Relaxed surfaces of TiO2 (P42/nmc)

Miller indices refer to the conventional cell with roughly a = 7.8 Å, c = 7.2 Å. A slab's termination, or an adsorbate's site, needn't be the most stable one. Unless it was free, the lattice is the bulk crystal's, which may come from another functional.

A (112) slab (80 O and 40 Ti atoms), relaxed in r2SCAN with the first 44 atoms held:
120
Lattice="11.2222 0 0 0 13.3439 0 0 0 26.9299" pbc="T T F"
O 1.017 4.409 11.572
O 10.206 11.081 11.572
Ti 4.096 0.921 11.843
Ti 7.126 7.593 11.843
Ti 0 5.859 11.947
O 3.573 5.859 11.947
O 7.649 5.859 11.947
Ti 0 12.531 11.947
O 3.573 12.531 11.947
O 7.649 12.531 11.947
Ti 7.126 4.125 12.051
Ti 4.096 10.797 12.051
O 10.206 0.637 12.322
O 1.017 7.309 12.322
O 8.417 2.989 12.672
O 2.806 9.661 12.672
O 5.611 4.145 13.05
O 5.611 10.817 13.05
Ti 9.708 1.954 13.448
O 10.206 5.599 13.422
Ti 1.515 8.625 13.448
O 1.017 12.271 13.422
O 4.595 1.4 13.508
Ti 4.096 5.046 13.482
O 6.628 8.072 13.508
Ti 7.126 11.717 13.482
O 0 2.854 13.88
O 0 9.526 13.88
O 2.806 4.01 14.258
O 8.417 10.682 14.258
O 4.595 6.362 14.608
O 6.628 13.034 14.608
Ti 1.515 2.874 14.879
Ti 9.708 9.546 14.879
O 2.038 1.14 14.983
Ti 5.611 1.14 14.983
O 9.184 1.14 14.983
O 2.038 7.812 14.983
Ti 5.611 7.812 14.983
O 9.184 7.812 14.983
Ti 9.708 6.078 15.087
Ti 1.515 12.75 15.087
O 6.628 2.59 15.357
O 4.595 9.262 15.357
O 10.428 5.54 7.495
O 0.794 12.212 7.495
O 5.911 3.672 7.569
O 5.311 10.343 7.569
O 9.891 0.614 7.998
O 1.332 7.286 7.998
Ti 0.638 5.721 8.525
Ti 10.585 12.393 8.525
O 7.543 5.989 8.597
O 3.68 12.661 8.597
O 8.976 3.573 8.732
O 2.246 10.245 8.732
Ti 6.063 4.708 8.806
Ti 9.134 5.336 8.786
Ti 5.159 11.38 8.806
Ti 2.088 12.008 8.786
O 1.649 4.247 8.891
O 9.574 10.919 8.891
Ti 9.676 1.975 9.182
O 4.441 5.648 9.176
Ti 1.546 8.647 9.182
O 6.781 12.32 9.176
O 0.051 2.204 10.047
O 10.593 5.897 10.045
O 11.171 8.876 10.047
O 0.63 12.569 10.045
O 8.491 1.248 10.244
O 2.731 7.92 10.244
Ti 1.536 3.16 10.374
O 6.606 3.807 10.407
Ti 9.686 9.832 10.374
O 4.616 10.479 10.407
Ti 7.102 0.094 10.482
Ti 4.12 6.766 10.482
O 5.57 0.994 10.878
O 5.652 7.666 10.878
O 2.815 2.047 11.096
O 8.407 8.719 11.096
O 8.426 4.952 15.834
O 2.796 11.624 15.834
O 11.181 6.005 16.052
O 0.041 12.677 16.052
Ti 9.731 0.233 16.448
Ti 1.491 6.905 16.448
O 0.995 3.192 16.523
O 10.227 9.864 16.523
Ti 7.148 3.839 16.556
Ti 4.075 10.511 16.556
O 2.88 5.751 16.686
O 8.342 12.423 16.686
O 4.982 1.102 16.885
O 5.662 4.795 16.883
O 6.241 7.774 16.885
O 5.56 11.467 16.883
Ti 4.065 5.024 17.748
Ti 7.157 11.696 17.748
O 10.052 1.351 17.754
O 1.17 8.023 17.754
O 7.26 2.752 18.038
O 3.963 9.424 18.038
Ti 3.523 1.663 18.144
Ti 0.452 2.291 18.124
Ti 7.699 8.335 18.144
Ti 10.77 8.963 18.124
O 3.365 3.426 18.198
O 7.857 10.098 18.198
O 1.932 1.01 18.333
O 9.291 7.682 18.333
Ti 6.249 1.278 18.404
Ti 4.973 7.95 18.404
O 4.279 6.385 18.932
O 6.943 13.057 18.932
O 4.817 1.459 19.435
O 0.3 3.328 19.361
O 6.406 8.131 19.435
O 10.922 9.999 19.361

A (212) slab (100 O and 50 Ti atoms), relaxed in r2SCAN with the first 54 atoms held:
150
Lattice="10.728 0 0 4.8584 16.745 0 0 0 27.4105" pbc="T T F"
O 4.804 12.282 11.694
Ti 8.804 1.206 11.807
O 4.18 3.863 11.843
Ti 5.297 7.647 11.821
O 6.936 6.874 11.921
Ti 11.806 11.809 11.894
O 10.608 1.157 11.953
O 12.923 16.329 12.12
O 8.622 13.623 12.23
O 12.3 7.903 12.267
O 9.439 5.189 12.411
O 11.868 13.561 12.411
O 2.806 0.983 12.469
O 5.235 9.356 12.469
O 4.804 15.014 12.613
O 8.481 9.295 12.65
O 4.18 6.588 12.76
O 1.637 5.016 12.926
O 8.065 2.309 13.036
Ti 5.297 11.108 12.986
O 10.168 16.043 12.959
Ti 3.44 4.966 13.073
Ti 11.806 15.27 13.058
O 12.3 10.635 13.186
O 6.936 11.664 13.532
Ti 4.218 0.613 13.568
Ti 10.727 4.775 13.641
Ti 12.245 8.918 13.77
Ti 8.027 13.08 13.842
O 5.309 2.03 13.878
O 10.673 3.058 14.225
Ti 8.804 8.727 14.338
Ti 6.948 2.585 14.425
O 4.18 11.384 14.374
Ti 5.297 15.168 14.352
O 10.608 8.678 14.484
O 6.936 14.395 14.451
O 8.065 7.105 14.65
O 3.764 4.399 14.76
O 12.3 15.424 14.797
O 7.01 4.337 14.942
O 9.439 12.71 14.942
O 0.376 0.132 14.999
O 2.806 8.504 14.999
O 10.673 5.79 15.144
O 3.623 0.071 15.181
O 4.18 14.109 15.291
Ti 11.167 1.884 15.517
O 5.309 6.819 15.49
O 12.365 12.537 15.457
Ti 6.948 6.046 15.589
O 8.065 9.83 15.567
Ti 14.168 12.487 15.603
O 7.441 1.411 15.717
O 0.837 1.477 7.133
O 6.295 6.433 7.544
O 3.285 6.494 7.817
O 12.267 11.337 7.841
O 6.883 11.598 7.787
O 14.242 16.722 7.761
O 3.899 0.829 7.982
Ti 2.319 1.73 8.078
Ti 7.731 7.155 8.155
O 7.342 8.826 8.367
O 12.569 14.185 8.401
Ti 10.299 1.404 8.539
O 2.303 3.495 8.455
Ti 4.687 6.245 8.618
O 10.266 3.266 8.842
Ti 6.4 10.468 8.84
Ti 11.641 12.771 8.812
O 4.426 10.515 8.891
Ti 13.398 10.482 9.023
Ti 13.302 15.858 9.015
O 11.545 16.488 9.002
O 4.892 4.449 9.18
Ti 5.021 0.252 9.336
O 9.94 13.143 9.429
O 1.275 1.016 9.544
Ti 11.698 4.211 9.492
O 8.358 6.242 9.581
O 12.755 8.902 9.615
O 11.604 6.014 9.874
O 8.934 1.046 9.955
O 14.533 14.868 10.043
O 4.882 7.443 10.096
O 12.682 11.838 10.235
O 8.966 15.679 10.226
O 6.685 14.015 10.308
O 5.233 1.691 10.392
O 10.066 8.56 10.376
O 7.533 10.676 10.37
Ti 8.53 13.959 10.445
Ti 11.684 7.749 10.528
Ti 5.393 3.513 10.571
O 1.349 3.328 11.045
O 7.065 4.103 11.076
Ti 8.989 9.926 11.074
Ti 5.021 14.027 11.076
Ti 8.032 5.601 11.286
Ti 1.481 1.577 11.367
O 10.171 11.266 11.511
O 2.074 2.428 15.899
Ti 10.764 12.117 16.043
Ti 4.213 8.092 16.124
Ti 3.256 3.768 16.337
O 5.18 9.59 16.334
Ti 12.082 16.411 16.334
O 10.896 10.366 16.365
Ti 6.852 10.181 16.84
Ti 11.289 5.945 16.883
O 4.712 3.017 17.04
O 2.179 5.133 17.034
O 7.011 12.002 17.018
Ti 8.573 16.48 16.966
O 10.418 16.424 17.103
O 10.291 1.856 17.175
O 8.137 14.759 17.184
O 7.362 6.25 17.314
O 13.298 15.571 17.368
O 11.369 7.679 17.537
O 14.039 12.648 17.455
O 10.218 4.792 17.795
O 3.887 7.451 17.829
Ti 11.275 9.483 17.918
O 10.97 12.678 17.866
O 2.305 0.55 17.981
Ti 7.224 13.442 18.074
O 7.353 9.244 18.231
Ti 9.575 3.211 18.387
O 5.558 13.95 18.409
Ti 14.529 14.58 18.395
O 7.818 3.179 18.519
Ti 0.604 0.922 18.598
Ti 5.845 3.225 18.57
O 12.707 10.427 18.569
Ti 7.558 7.448 18.792
Ti 12.674 12.29 18.872
O 4.903 4.868 19.044
O 9.942 10.198 18.956
O 15.263 16.253 19.009
Ti 4.514 6.538 19.256
Ti 9.926 11.964 19.332
O 8.346 12.864 19.428
O 5.362 2.095 19.623
O 10.705 2.356 19.569
O 8.96 7.2 19.593
O 13.589 13.717 19.65
O 5.95 7.261 19.866
O 11.408 12.216 20.277

A (211) slab (80 O and 40 Ti atoms), relaxed in r2SCAN with the first 48 atoms held:
120
Lattice="10.728 0 0 1.0112 13.3056 0 0 0 27.3462" pbc="T T F"
O 8.57 12.226 11.412
Ti 6.442 0.326 11.578
O 4.075 3.503 11.665
Ti 2.023 10.235 11.723
Ti 1.584 6.79 11.832
O 5.309 6.288 11.938
O 5.815 12.94 11.938
O 7.001 3.94 11.989
Ti 8.804 4.063 12.081
Ti 9.31 10.716 12.081
O 1.572 1.839 12.223
O 2.077 8.492 12.223
O 11.113 10.84 12.173
Ti 5.803 7.989 12.329
Ti 5.363 4.544 12.438
O 3.311 11.276 12.497
Ti 10.661 1.148 12.583
O 9.544 2.553 12.75
O 6.936 1.192 13.095
O 9.128 5.493 13.143
O 7.441 7.845 13.095
Ti 4.724 12.208 13.189
O 1.646 5.647 13.257
O 4.686 8.555 13.627
O 8.57 10.512 13.72
O 10.599 0.114 14.089
O 3.117 0.268 14.204
Ti 8.532 6.859 14.157
O 5.309 4.569 14.251
O 5.815 11.222 14.251
O 2.701 3.207 14.597
Ti 1.584 4.613 14.763
O 9.945 7.79 14.849
Ti 6.881 1.216 14.908
Ti 7.453 11.077 15.017
O 10.673 3.921 15.123
O 11.179 10.574 15.123
O 2.143 8.226 15.174
Ti 3.44 1.697 15.266
Ti 3.946 8.35 15.266
O 5.244 1.821 15.357
O 7.441 6.126 15.408
O 7.947 12.778 15.408
Ti 0.944 12.276 15.514
Ti 11.233 8.831 15.623
O 8.17 2.257 15.682
Ti 5.803 5.434 15.768
O 4.686 6.84 15.934
O 7.741 13.096 7.348
O 6.162 2.741 7.5
O 3.893 0.641 7.579
O 9.084 4.591 7.838
Ti 5.664 1.251 7.936
O 4.227 9.545 8.109
O 3.29 7.063 8.546
O 2.055 13.12 8.518
O 0.683 8.513 8.615
Ti 2.612 8.701 8.603
O 9.569 1.824 8.762
Ti 8.105 12.271 8.842
Ti 2.844 0.028 8.859
Ti 7.869 5.471 8.935
O 7.024 10.79 8.929
O 9.933 12.18 8.872
Ti 10.044 3.524 9.001
O 8.577 7.107 9.076
Ti 10.16 0.143 9.249
O 3.372 4.111 9.213
O 6.072 5.511 9.198
Ti 5.327 10.239 9.388
Ti 4.078 5.622 9.501
O 4.577 11.861 9.648
O 6.369 0.62 9.723
Ti 10.018 8.089 9.728
O 3.031 1.4 10.037
O 0.859 3.503 9.959
O 2.515 9.86 10.029
O 8.894 4.399 10.255
Ti 2.486 2.877 10.812
O 9.264 9.405 10.814
O 2.895 6.118 10.886
O 10.74 6.923 10.88
O 5.581 9.119 10.897
O 10.253 0.243 11.047
O 1.992 5.518 16.299
O 7.675 9.947 16.449
Ti 9.759 2.883 16.534
O 3.992 9.661 16.532
O 2.516 12.143 16.466
O 10.361 12.948 16.46
O 3.35 1.362 17.091
O 9.214 4.361 17.309
O 10.741 9.207 17.317
O 0.657 2.258 17.387
O 5.876 5.141 17.623
Ti 3.238 10.977 17.619
O 8.679 7.205 17.699
Ti 8.167 0.139 17.845
Ti 7.929 8.827 17.958
O 6.173 0.249 18.148
O 8.873 1.649 18.134
Ti 2.085 5.617 18.097
Ti 2.201 2.237 18.345
O 4.679 11.959 18.27
Ti 4.376 0.29 18.411
O 6.232 8.276 18.417
Ti 9.4 5.733 18.488
Ti 5.151 6.796 18.505
O 3.323 6.886 18.475
O 2.675 3.937 18.584
Ti 10.644 10.365 18.743
O 1.845 10.553 18.731
O 0.473 5.946 18.828
O 9.967 12.004 18.8
O 9.029 9.522 19.237
Ti 6.581 4.51 19.41
O 3.161 1.17 19.509
O 6.083 3.02 19.846
O 8.352 5.119 19.767
O 5.515 5.971 19.998
